Relaxed point defects in Rb3AlO3 (P-1)

Each is one defect in a periodic cell, named by the atoms that it adds and removes. Nearby atoms may have rearranged, and its site needn't be the most stable one. Unless it was free, the lattice is the bulk crystal's, which may come from another functional.

F in place of one O atom (Al8FO23Rb24, charge +1), loosely relaxed in r2SCAN:
56
Lattice="6.6397 3.878 6.8329 -7.0938 -3.762 6.6799 4.8414 -9.5802 6.3261" pbc="T T T"
Al -0.973 -1.018 2.384
O 0.759 -1.509 2.659
Rb 2.589 0.252 3.824
O -1.41 -1.792 3.993
O 0.653 -3.992 4.222
Al 0.325 -2.278 4.27
O 1.066 -1.451 5.638
Rb -2.65 -2.453 6.395
Rb 3.839 -1.991 6.353
Rb -5.148 -4.647 6.898
Rb 1.292 -4.13 6.891
O 4.058 -4.708 7.541
O -2.374 -5.111 7.586
O 4.905 2.094 7.827
Rb 5.625 -7.075 7.944
Rb -0.825 -7.519 8.056
Rb 0.114 -0.842 8.322
Rb 6.488 -0.318 8.262
O 3.593 -8.873 8.783
Al 4.748 -3.907 8.926
Al -1.68 -4.313 8.991
O 4.442 -2.202 9.044
O -2.061 -2.606 9.075
Rb 2.423 -6.444 9.335
O 0.057 -4.757 9.303
O 6.495 -4.407 9.254
Rb -3.949 -6.886 9.385
Rb 3.388 0.291 9.652
Rb 1.011 -9.772 10.227
Rb 8.365 -2.567 10.409
O 4.322 -4.729 10.545
Rb 1.928 -3.048 10.52
O -2.129 -5.118 10.58
O -0.034 -7.284 10.807
F 6.334 -6.804 10.763
Al 6.033 -5.037 10.849
Al -0.39 -5.574 10.887
O 0.878 -0.567 11.066
Rb -2.115 -9.103 11.544
Rb 4.245 -8.737 11.566
Rb -1.2 -2.395 11.83
Rb 5.229 -1.886 11.81
O -0.575 -11.52 12.035
O 0.31 -4.798 12.302
O 6.815 -4.459 12.256
Rb 9.597 -4.819 12.935
Rb 3.059 -5.286 12.984
Rb 0.545 -7.459 13.479
Rb 7.023 -7.089 13.465
O 3.374 -7.986 14.161
Al 4.093 -7.187 15.556
O 3.74 -5.479 15.621
Rb 1.839 -9.694 15.921
O 5.829 -7.646 15.86
O 3.64 -7.981 17.147
Al 5.376 -8.437 17.459
